Relaxed structures from a DFT study of these cases:
- Mg on Ga's site with added H near the interface of amorphous HfO2 on amorphous InGa3Zn2O8
- Mg on Ga's site near the interface of amorphous HfO2 on amorphous InGa3Zn2O8

They can include metastable forms and reference structures, such as a clean host or a free molecule. Learned potentials proposed many of the starting structures, and made any amorphous part.

A periodic cell (Ga29HHf40In10MgO160Zn20), relaxed in HSE06:
261
Lattice="11 0 0 0 11 0 0 0 25.96" pbc="T T T"
O 6.261 8.403 0.004
Ga 0.852 4.853 0.165
O 0.628 1.343 0.393
Ga 1.791 9.363 0.556
O 4.497 5.753 0.725
O 4.285 10.99 0.662
O 0.481 8.09 0.839
O 10.261 5.846 0.932
O 3.426 8.463 0.902
Zn 4.757 1.892 0.991
In 9.746 2.436 1.102
O 7.7 9.97 1.294
Zn 7.284 0.853 1.698
O 1.812 5.511 1.65
O 7.169 5.849 1.7
Zn 7.061 7.965 1.769
In 9.77 9.806 1.822
O 1.029 10.371 1.945
Ga 1.395 1.288 2.142
O 6.212 2.615 2.141
Zn 5.696 4.574 2.077
Ga 4.486 9.775 2.09
O 3.143 2.025 2.186
Ga 0.497 6.768 2.254
O 8.996 7.78 2.335
O 0.58 3.022 2.399
In 3.452 6.763 2.437
O 9.336 0.855 2.47
O 8.894 3.723 2.543
Ga 8.882 5.609 2.526
Zn 2.599 3.844 2.687
O 5.203 8.075 2.847
O 5.76 0.049 2.985
O 1.71 7.842 3.134
O 4.211 4.908 3.355
O 10.582 5.788 3.536
O 3.326 10.163 3.469
Zn 7.547 2.874 3.617
Zn 4.037 1.007 3.704
Ga 1.494 9.647 3.718
Ga 0.144 4.064 3.89
O 10.277 9.63 3.963
O 1.156 0.745 4.078
O 8.177 6.036 4.29
In 10.072 0.777 4.5
In 9.018 7.952 4.474
Ga 6.729 10.649 4.471
O 1.881 4.275 4.555
Ga 5.426 7.869 4.694
O 7.071 8.881 4.671
O 8.014 0.95 4.947
O 3.467 6.896 4.872
O 10.229 2.95 5.031
O 6.598 3.563 5.09
Ga 3.447 5.05 5.142
O 3.678 1.94 5.289
Ga 7.218 5.184 5.561
O 1.588 9.291 5.57
O 5.899 6.436 5.702
O 5.865 0.23 5.986
In 1.893 1.222 6.013
Ga 2.748 8.027 6.108
Zn 5.067 2.892 6.169
O 4.558 8.693 6.316
O 9.687 7.893 6.426
O 10.782 0.301 6.55
Zn 10.987 9.295 6.67
Ga 7.447 1.098 6.771
Ga 10.43 3.369 6.803
O 4.069 4.526 6.808
Ga 4.726 10.372 7.106
O 1.034 2.607 7.306
O 10.537 5.114 7.282
O 7.949 5.171 7.278
Zn 5.633 7.239 7.385
O 3.005 10.976 7.377
O 6.321 2.315 7.58
O 9.077 2.29 7.578
Ga 9.135 6.591 7.602
O 2.028 7.446 7.693
O 8.287 10.734 7.788
Ga 9.903 0.601 8.202
Zn 0.9 5.923 8.256
O 7.36 7.619 8.263
O 5.748 10.356 8.613
In 7.7 3.588 8.714
Ga 4.202 4.663 8.734
O 0.367 9.802 8.655
Ga 7.42 9.4 8.839
O 4.51 6.665 8.852
Ga 2.172 10.314 8.886
Zn 1.784 2.625 8.997
O 3.763 2.88 9.13
O 10.21 6.942 9.136
Zn 5.425 1.58 9.187
Ga 2.823 7.383 9.433
O 6.002 4.654 9.509
O 2.364 5.457 9.566
O 3.426 9.163 9.587
O 1.92 0.748 9.95
O 9.865 0.951 10.036
Ga 10.703 8.64 9.983
O 7.108 2.063 10.129
In 6.266 6.658 10.124
O 8.92 9.266 10.134
O 8.909 4.017 10.468
O 6.416 8.834 10.491
Mg 9.681 5.777 10.615
O 1.324 7.811 10.603
Ga 4.838 9.895 10.649
O 4.758 0.705 10.738
O 1.22 3.087 10.777
Ga 8.285 1.005 11.027
Zn 0.459 0.416 11.118
In 3.256 1.999 11.214
O 8.088 6.666 11.18
Ga 1.885 4.796 11.365
Zn 7.315 3.533 11.6
O 3.564 4.029 11.688
O 0.1 5.24 11.735
Ga 7.909 8.979 11.677
O 5.125 6.666 11.864
O 0.072 9.584 11.858
In 10.323 3.154 12.025
H 7.876 6.707 12.132
O 7.647 10.74 12.221
O 4.559 9.389 12.381
Ga 4.743 5.06 12.539
Ga 1.141 8.031 12.496
O 8.361 2.101 12.552
O 0.006 1.296 12.803
O 2.838 0.935 12.939
O 2.169 6.353 12.852
O 6.264 4.154 13.002
Zn 5.696 8.058 13.178
O 7.658 8.064 13.222
O 1.335 3.669 13.424
O 10.613 7.364 13.389
Zn 10.408 10.441 13.465
Zn 3.474 10.213 13.628
O 9.735 4.195 13.821
Hf 0.319 5.478 13.861
Hf 7.424 0.865 14.115
Hf 1.58 1.885 14.141
O 2.112 8.638 14.063
O 4.32 5.259 14.383
Zn 9.024 7.505 14.557
O 5.739 2.049 14.738
Hf 3.194 6.942 14.71
O 8.933 10.705 14.712
O 4.953 7.953 14.956
Hf 5.751 4.04 15.066
O 0.54 10.802 15.06
O 6.136 10.628 15.277
O 8.482 2.154 15.367
O 1.696 5.694 15.384
O 3.047 2.425 15.527
O 3.309 10.586 15.529
O 7.339 5.082 15.616
O 10.109 5.955 15.617
O 0.421 2.173 15.803
Hf 9.152 4.116 15.813
Hf 9.945 0.853 16.12
Hf 4.607 0.989 16.127
O 7.994 7.975 16.103
Hf 1.589 9.467 16.16
Hf 6.175 8.874 16.435
O 2.733 7.707 16.604
O 0.009 8.117 16.709
O 5.425 3.959 17.053
O 10.965 4.122 17.061
Hf 0.688 6.205 17.08
Hf 1.837 2.989 17.166
O 5.509 7.184 17.549
O 10.107 10.389 17.508
O 5.949 1.206 17.626
O 8.454 4.272 17.727
Hf 9.143 8.502 17.745
Hf 6.851 5.603 17.828
O 9.533 1.833 17.898
O 3.504 1.88 17.907
O 4.944 9.708 17.924
O 7.487 9.684 17.921
O 2.151 10.117 17.898
O 2.18 4.832 18.018
Hf 3.699 8.074 18.442
O 1.057 1.792 18.585
O 8.252 6.848 18.662
Hf 5.279 2.832 18.818
Hf 10.066 3.648 18.909
O 10.763 5.766 18.915
O 1.671 7.516 18.99
Hf 6.407 10.935 19.226
Hf 10.075 0.422 19.265
Hf 2.674 0.505 19.328
O 6.097 4.743 19.451
O 10.142 8.437 19.547
O 3.845 6.439 19.667
O 6.914 2.088 19.811
Hf 1.782 5.625 19.921
O 4.629 0.933 19.997
O 3.266 9.414 20.092
O 8.362 10.807 20.12
O 0.781 10.785 20.183
O 0.732 3.907 20.334
O 8.867 4.528 20.276
O 4.191 3.442 20.443
Hf 9.466 6.507 20.444
O 9.877 2.081 20.461
Hf 0.972 8.772 20.511
O 6.14 9.751 20.933
O 2.368 1.603 21.143
Hf 4.732 5.325 21.193
Hf 7.588 3.279 21.281
O 0.41 6.798 21.27
O 8.057 7.689 21.317
Hf 0.566 2.291 21.532
O 2.657 5.603 21.747
Hf 8.101 9.632 21.805
Hf 4.372 9.055 21.869
O 10.265 9.475 21.933
Hf 4.21 2.011 22.008
O 6.627 4.918 21.995
O 5.285 7.188 22.01
O 2.28 8.444 22.145
O 6.22 2.159 22.512
O 9.129 5.73 22.488
O 4.234 10.969 22.531
O 8.691 2.814 22.917
O 4.228 3.974 22.905
Hf 7.227 6.691 22.947
O 0.476 3.466 23.131
Hf 1.626 6.775 23.073
O 0.423 0.937 23.237
O 7.161 8.728 23.467
O 8.665 10.752 23.489
Hf 10.656 10.153 23.738
Hf 9.663 4.36 23.844
O 3.164 1.712 24.027
O 0.334 8.212 23.974
O 4.258 8.928 24.014
Hf 7.094 2.224 24.409
O 3.089 6.362 24.407
O 0.295 5.794 24.499
O 5.775 5.976 24.463
Hf 3.922 10.864 24.564
O 6.077 0.325 24.7
Hf 1.266 2.174 24.674
O 8.438 6.667 24.741
Hf 4.13 4.492 24.784
O 8.017 3.972 25.007
O 1.92 10.309 24.967
Hf 7.488 9.949 25.132
O 5.413 3.021 25.409
Hf 10.18 7.362 25.388
Hf 4.616 7.463 25.354
O 10.661 3.496 25.524
O 2.317 3.825 25.464
O 9.596 9.423 25.496
Zn 7.208 5.514 25.793
O 8.211 1.338 25.891

A periodic cell (Ga29HHf40In10MgO160Zn20, charge +2), relaxed in HSE06:
261
Lattice="11 0 0 0 11 0 0 0 25.96" pbc="T T T"
Ga 0.915 4.853 0.188
O 0.669 1.323 0.363
Ga 1.847 9.348 0.557
O 4.556 5.752 0.722
O 4.326 10.99 0.651
O 0.61 8.016 0.808
O 10.316 5.837 0.939
O 3.496 8.469 0.898
Zn 4.793 1.892 0.996
In 9.773 2.441 1.091
O 7.743 9.963 1.319
Zn 7.319 0.851 1.723
O 1.867 5.494 1.68
O 7.213 5.861 1.717
Zn 7.113 7.965 1.784
In 9.803 9.816 1.854
O 1.043 10.349 1.936
Ga 1.417 1.279 2.124
O 6.248 2.617 2.145
Zn 5.741 4.579 2.101
Ga 4.523 9.778 2.091
O 3.167 2.015 2.173
Ga 0.544 6.76 2.272
O 9.064 7.78 2.346
O 0.605 3.008 2.378
In 3.493 6.765 2.431
O 9.363 0.87 2.473
O 8.933 3.728 2.541
Ga 8.927 5.614 2.537
Zn 2.643 3.829 2.695
O 5.235 8.077 2.855
O 5.789 0.048 2.981
O 1.749 7.85 3.144
O 4.242 4.916 3.366
O 10.621 5.78 3.546
O 3.354 10.171 3.464
Zn 7.593 2.871 3.621
Zn 4.07 1.011 3.691
Ga 1.531 9.654 3.722
Ga 0.166 4.047 3.868
O 10.278 9.643 3.998
O 1.167 0.74 4.064
O 8.216 6.043 4.303
In 10.078 0.786 4.505
In 9.035 7.959 4.497
Ga 6.743 10.649 4.478
O 1.901 4.241 4.556
Ga 5.436 7.883 4.703
O 7.085 8.886 4.695
O 8.01 0.975 4.936
O 3.469 6.897 4.893
O 10.233 2.954 5.019
O 6.636 3.566 5.093
Ga 3.447 5.055 5.137
O 3.703 1.959 5.263
Ga 7.23 5.198 5.551
O 1.593 9.303 5.577
O 5.905 6.44 5.694
O 5.858 0.236 5.983
In 1.905 1.276 5.97
Zn 5.081 2.921 6.132
Ga 2.741 8.029 6.113
O 4.554 8.7 6.338
O 9.664 7.911 6.475
O 10.774 0.32 6.561
Zn 10.974 9.317 6.65
Ga 7.413 1.147 6.746
Ga 10.421 3.396 6.783
O 4.074 4.535 6.81
Ga 4.705 10.394 7.097
O 1.043 2.656 7.255
O 10.488 5.139 7.29
O 7.906 5.198 7.294
O 2.994 0.026 7.368
Zn 5.606 7.207 7.382
O 6.287 2.347 7.582
O 9.06 2.328 7.571
Ga 9.103 6.602 7.641
O 1.995 7.471 7.704
O 8.239 10.757 7.745
Ga 9.85 0.625 8.171
Zn 0.856 5.95 8.229
O 7.316 7.603 8.294
O 5.708 10.388 8.636
In 7.688 3.624 8.695
Ga 4.179 4.678 8.711
Ga 7.37 9.41 8.75
O 0.345 9.796 8.662
Ga 2.138 10.325 8.843
Zn 1.782 2.581 8.942
O 4.48 6.661 8.858
Zn 5.367 1.644 9.198
O 3.726 2.921 9.186
O 10.127 6.935 9.231
Ga 2.8 7.405 9.432
O 2.331 5.47 9.51
O 5.975 4.65 9.568
O 3.393 9.188 9.571
O 1.893 0.746 9.936
O 9.801 0.953 10.008
Ga 10.693 8.637 9.979
O 7.088 2.089 10.088
O 8.863 9.244 10.054
In 6.193 6.643 10.175
O 8.783 4.166 10.527
O 6.32 8.796 10.463
O 1.326 7.824 10.637
Ga 4.791 9.954 10.6
O 1.074 3.094 10.664
O 4.721 0.766 10.778
Mg 9.551 5.93 10.817
Ga 8.247 1.052 11.019
Zn 0.414 0.388 11.069
Ga 1.775 4.765 11.177
In 3.153 1.987 11.26
Zn 7.144 3.542 11.531
Ga 7.82 9.1 11.537
O 7.851 6.596 11.646
O 0.094 5.307 11.715
O 3.35 4.004 11.8
O 4.922 6.578 11.836
In 10.251 3.167 11.924
O 10.963 9.551 11.852
O 7.556 10.752 12.177
O 4.545 9.491 12.374
Ga 1.099 8.06 12.524
O 8.22 2.126 12.553
Ga 4.601 4.99 12.62
O 7.661 7.636 12.649
O 10.81 1.258 12.673
O 2.557 0.969 12.942
O 6.101 4.006 13.009
O 2.128 6.394 12.953
Zn 5.515 7.986 13.018
O 0.955 3.579 13.387
H 8.616 4.946 13.433
O 10.573 7.338 13.406
Zn 10.231 10.512 13.398
O 9.389 4.409 13.646
Zn 3.351 10.297 13.563
Hf 0.397 5.452 13.842
Hf 7.203 0.919 14.064
O 2.05 8.696 14.078
Hf 1.266 1.803 14.247
O 4.317 5.226 14.479
O 8.738 10.718 14.611
Hf 3.173 6.945 14.727
O 5.446 1.917 14.828
O 5.003 7.901 14.86
Zn 9.519 7.522 14.966
Hf 5.739 3.929 15.116
O 0.378 10.95 15.126
O 6.113 10.516 15.231
O 10.559 2.382 15.327
O 8.045 2.126 15.437
O 1.729 5.664 15.384
O 3.105 10.701 15.464
O 2.47 2.555 15.63
O 7.344 4.973 15.617
O 10.218 5.728 15.637
Hf 9.208 3.922 15.87
Hf 9.635 0.82 16.087
O 8.078 8.001 16.055
Hf 1.521 9.536 16.161
Hf 4.702 0.621 16.306
Hf 6.192 8.753 16.367
O 2.656 7.74 16.575
O 10.914 8.053 16.606
O 5.415 3.941 17.1
O 0.141 3.983 17.14
Hf 0.756 6.173 17.104
Hf 1.994 3.078 17.424
O 5.524 7.174 17.533
O 4.782 9.757 17.495
O 10.082 10.36 17.49
O 6.093 1.144 17.7
O 8.54 4.273 17.707
Hf 6.877 5.556 17.795
Hf 9.091 8.511 17.839
O 3.612 1.807 17.921
O 9.523 1.842 17.88
O 2.155 10.062 17.912
O 2.32 4.992 18.032
O 7.395 9.611 17.984
Hf 3.675 8.108 18.408
O 1.086 1.644 18.54
O 8.258 6.815 18.655
Hf 5.38 2.797 18.848
Hf 10.127 3.621 18.934
O 10.806 5.748 18.905
O 1.692 7.554 19.006
Hf 10.275 0.45 19.201
Hf 6.629 0.031 19.367
Hf 2.789 0.432 19.37
O 6.173 4.724 19.444
O 10.164 8.403 19.565
O 3.889 6.494 19.692
O 7.052 2.096 19.852
O 4.765 0.933 20.02
Hf 1.843 5.674 19.96
O 3.506 9.447 20.018
O 8.557 10.8 20.125
O 0.893 3.854 20.21
O 0.9 10.735 20.209
O 8.923 4.5 20.265
O 4.265 3.438 20.436
O 10.01 2.07 20.454
Hf 9.498 6.468 20.453
Hf 0.944 8.75 20.58
O 6.293 9.802 21.001
O 2.455 1.597 21.102
Hf 4.788 5.336 21.189
Hf 7.659 3.306 21.349
O 0.448 6.755 21.291
O 8.139 7.688 21.326
Hf 0.665 2.309 21.55
O 2.721 5.59 21.763
Hf 8.246 9.626 21.848
Hf 4.479 9.052 21.865
Hf 4.278 2.018 22.032
O 6.67 4.926 22.001
O 5.378 7.195 22.012
O 10.39 9.448 21.973
O 2.375 8.419 22.078
O 9.168 5.683 22.446
O 6.283 2.159 22.521
O 4.281 10.965 22.52
O 4.294 3.98 22.905
O 8.746 2.833 22.965
Hf 7.304 6.687 22.957
O 0.524 3.498 23.119
Hf 1.709 6.771 23.102
O 0.52 0.946 23.219
O 7.326 8.706 23.506
O 8.794 10.751 23.516
Hf 10.786 10.161 23.797
Hf 9.693 4.405 23.908
O 3.218 1.711 24.015
O 0.422 8.204 23.981
O 4.338 8.923 24.003
Hf 7.143 2.206 24.435
O 3.174 6.37 24.405
O 0.375 5.792 24.507
O 5.859 5.974 24.471
Hf 3.976 10.856 24.556
O 6.129 0.303 24.678
Hf 1.32 2.201 24.675
O 8.571 6.513 24.712
Hf 4.199 4.495 24.794
O 1.956 10.282 24.951
O 8.084 3.914 25.097
Hf 7.576 9.976 25.161
O 5.461 3.005 25.408
Hf 10.258 7.356 25.402
Hf 4.702 7.467 25.366
O 10.729 3.496 25.531
O 2.383 3.834 25.467
O 9.687 9.406 25.532
Zn 7.264 5.486 25.819
O 8.251 1.269 25.89
O 6.358 8.393 25.953

A periodic cell (Ga29HHf40In10MgO160Zn20, charge +1, net moment 1 μB), relaxed in HSE06:
261
Lattice="11 0 0 0 11 0 0 0 25.96" pbc="T T T"
O 6.341 8.395 -0.001
Ga 0.908 4.853 0.186
O 0.676 1.337 0.372
Ga 1.845 9.355 0.557
O 4.551 5.757 0.726
O 4.317 10.994 0.652
O 0.586 8.04 0.816
O 10.315 5.84 0.937
O 3.489 8.471 0.901
Zn 4.795 1.895 0.998
In 9.779 2.447 1.099
O 7.744 9.968 1.311
Zn 7.324 0.858 1.714
O 1.868 5.503 1.672
O 7.215 5.864 1.717
Zn 7.111 7.972 1.787
In 9.81 9.818 1.844
O 1.054 10.361 1.934
Ga 1.427 1.289 2.131
O 6.251 2.621 2.144
Zn 5.746 4.583 2.104
Ga 4.524 9.782 2.091
O 3.177 2.027 2.181
Ga 0.546 6.766 2.267
O 9.062 7.784 2.343
O 0.616 3.023 2.384
In 3.498 6.771 2.443
O 9.374 0.869 2.468
O 8.927 3.728 2.542
Ga 8.926 5.613 2.544
Zn 2.656 3.842 2.703
O 5.242 8.084 2.858
O 5.794 0.054 2.974
O 1.75 7.852 3.142
O 4.256 4.925 3.372
O 10.624 5.786 3.542
O 3.359 10.175 3.464
Zn 7.591 2.87 3.63
Zn 4.074 1.014 3.703
Ga 1.531 9.657 3.722
Ga 0.189 4.062 3.88
O 10.302 9.648 3.982
O 1.181 0.747 4.063
O 8.219 6.048 4.308
In 10.094 0.794 4.505
In 9.055 7.963 4.491
Ga 6.76 10.658 4.465
O 1.921 4.277 4.558
Ga 5.457 7.885 4.709
O 7.104 8.895 4.677
O 8.023 0.992 4.918
O 3.491 6.913 4.889
O 10.266 2.959 5.022
O 6.634 3.58 5.093
Ga 3.475 5.07 5.156
O 3.701 1.964 5.272
Ga 7.246 5.201 5.571
O 1.617 9.312 5.578
O 5.918 6.444 5.707
O 5.872 0.255 5.961
In 1.914 1.244 5.988
Ga 2.773 8.046 6.121
Zn 5.084 2.921 6.15
O 4.587 8.709 6.337
O 9.709 7.915 6.448
O 10.795 0.331 6.554
Ga 7.433 1.155 6.74
Zn 0.004 9.327 6.666
Ga 10.468 3.407 6.788
O 4.095 4.543 6.831
Ga 4.743 10.403 7.095
O 1.076 2.642 7.274
O 10.538 5.149 7.269
O 7.934 5.205 7.312
O 3.029 0.017 7.375
Zn 5.65 7.225 7.403
O 9.096 2.348 7.559
O 6.314 2.357 7.576
Ga 9.12 6.633 7.631
O 2.069 7.463 7.713
O 8.273 10.786 7.727
Ga 9.878 0.653 8.179
O 7.36 7.655 8.248
Zn 0.89 5.967 8.251
O 0.42 9.792 8.637
O 5.744 10.447 8.622
In 7.72 3.598 8.705
Ga 4.233 4.671 8.749
Ga 7.409 9.446 8.783
Zn 1.856 2.579 8.945
O 4.555 6.651 8.894
Ga 2.199 10.318 8.868
Zn 5.42 1.572 9.203
O 3.798 2.899 9.191
O 10.206 6.928 9.174
O 2.39 5.481 9.54
Ga 2.857 7.406 9.452
O 6.03 4.622 9.628
O 3.462 9.188 9.598
Ga 10.72 8.643 9.939
O 1.951 0.742 9.954
O 9.889 0.999 10.011
O 7.171 1.978 10.046
O 8.932 9.294 9.975
In 6.273 6.649 10.213
O 8.822 4.076 10.544
O 6.371 8.863 10.482
O 1.354 7.838 10.627
O 1.205 3.112 10.68
Mg 9.567 5.883 10.726
Ga 4.834 9.948 10.679
O 4.783 0.77 10.85
Ga 8.303 0.927 11.024
Zn 0.489 0.365 11.112
Ga 1.852 4.819 11.244
In 3.2 2.002 11.286
O 8.049 6.892 11.299
Zn 7.114 3.426 11.505
Ga 7.971 8.779 11.519
O 0.1 5.281 11.667
In 10.341 3.162 11.812
O 3.444 4.025 11.811
O 10.967 9.548 11.834
O 5.011 6.643 11.892
O 7.978 10.521 12.194
O 4.545 9.5 12.44
Ga 1.051 8.06 12.515
O 7.992 1.974 12.573
Ga 4.679 5.039 12.626
O 10.712 1.262 12.655
O 2.481 0.932 12.907
O 2.101 6.361 12.906
O 6.188 4.074 13.02
Zn 5.586 8.055 13.131
Zn 9.876 10.521 13.179
H 8.543 4.767 13.345
O 7.592 7.995 13.258
O 0.954 3.571 13.364
O 10.526 7.31 13.37
O 9.366 4.328 13.589
Zn 3.291 10.277 13.579
Hf 0.339 5.444 13.809
Hf 7.175 0.906 14.126
O 2.002 8.661 14.082
Hf 1.204 1.778 14.231
O 4.313 5.223 14.479
Hf 3.139 6.938 14.721
Zn 9.087 7.374 14.651
O 8.698 10.702 14.72
O 5.407 1.921 14.83
O 4.926 7.902 14.942
Hf 5.74 3.933 15.108
O 0.385 10.997 15.187
O 10.524 2.405 15.309
O 6.038 10.499 15.257
O 1.678 5.652 15.351
O 8.007 2.14 15.453
O 3.092 10.642 15.484
O 2.438 2.5 15.613
O 7.332 5.002 15.613
O 10.144 5.75 15.578
Hf 9.183 3.93 15.857
Hf 9.653 0.815 16.098
O 8.016 7.913 16.109
Hf 1.449 9.523 16.171
Hf 4.644 0.629 16.301
Hf 6.165 8.762 16.407
O 2.615 7.704 16.586
O 10.918 8.045 16.675
O 0.096 3.991 17.12
O 5.41 3.956 17.09
Hf 0.708 6.175 17.061
Hf 1.953 3.068 17.395
O 10.098 10.353 17.504
O 5.494 7.189 17.578
O 4.783 9.781 17.582
O 6.06 1.16 17.684
O 8.516 4.272 17.705
Hf 6.866 5.579 17.789
Hf 9.116 8.486 17.797
O 3.581 1.824 17.92
O 9.499 1.833 17.896
O 2.138 10.046 17.917
O 2.283 4.976 18.016
O 7.418 9.63 17.959
Hf 3.639 8.113 18.406
O 1.06 1.652 18.539
O 8.251 6.816 18.671
Hf 5.36 2.806 18.831
Hf 10.1 3.622 18.928
O 10.788 5.75 18.896
O 1.674 7.559 19.03
Hf 10.231 0.439 19.216
Hf 6.587 0.016 19.33
Hf 2.76 0.431 19.361
O 6.153 4.735 19.436
O 10.142 8.41 19.57
O 3.859 6.487 19.686
O 7.019 2.095 19.845
Hf 1.818 5.672 19.94
O 4.734 0.928 20.011
O 3.446 9.446 20.042
O 8.51 10.809 20.131
O 0.86 3.855 20.216
O 0.871 10.748 20.218
O 8.906 4.503 20.268
O 4.253 3.436 20.433
Hf 9.482 6.477 20.445
O 9.98 2.072 20.46
Hf 0.934 8.754 20.574
O 6.256 9.786 20.976
O 2.437 1.597 21.103
Hf 4.768 5.337 21.175
Hf 7.638 3.301 21.336
O 0.428 6.759 21.291
O 8.116 7.687 21.329
Hf 0.645 2.306 21.54
O 2.696 5.584 21.753
Hf 8.209 9.626 21.836
Hf 4.454 9.051 21.863
Hf 4.265 2.015 22.019
O 6.653 4.926 21.994
O 5.352 7.192 22.01
O 10.357 9.45 21.969
O 2.352 8.421 22.095
O 6.268 2.158 22.522
O 9.149 5.688 22.455
O 4.275 10.966 22.522
O 4.277 3.978 22.901
O 8.731 2.829 22.956
Hf 7.282 6.686 22.954
O 0.511 3.492 23.115
Hf 1.693 6.766 23.091
O 0.498 0.945 23.223
O 7.281 8.712 23.497
O 8.763 10.75 23.51
Hf 10.757 10.159 23.784
Hf 9.687 4.397 23.892
O 3.206 1.712 24.013
O 0.406 8.205 23.98
O 4.323 8.926 24.007
Hf 7.136 2.213 24.43
O 3.16 6.37 24.404
O 0.36 5.791 24.504
O 5.843 5.975 24.471
Hf 3.967 10.86 24.556
O 6.122 0.31 24.687
Hf 1.312 2.198 24.67
O 8.545 6.555 24.718
Hf 4.189 4.496 24.786
O 1.951 10.289 24.951
O 8.068 3.935 25.074
Hf 7.559 9.968 25.154
O 5.452 3.01 25.406
Hf 10.248 7.357 25.399
Hf 4.686 7.468 25.366
O 10.717 3.497 25.528
O 2.372 3.835 25.461
O 9.671 9.411 25.522
Zn 7.256 5.5 25.817
O 8.251 1.292 25.89
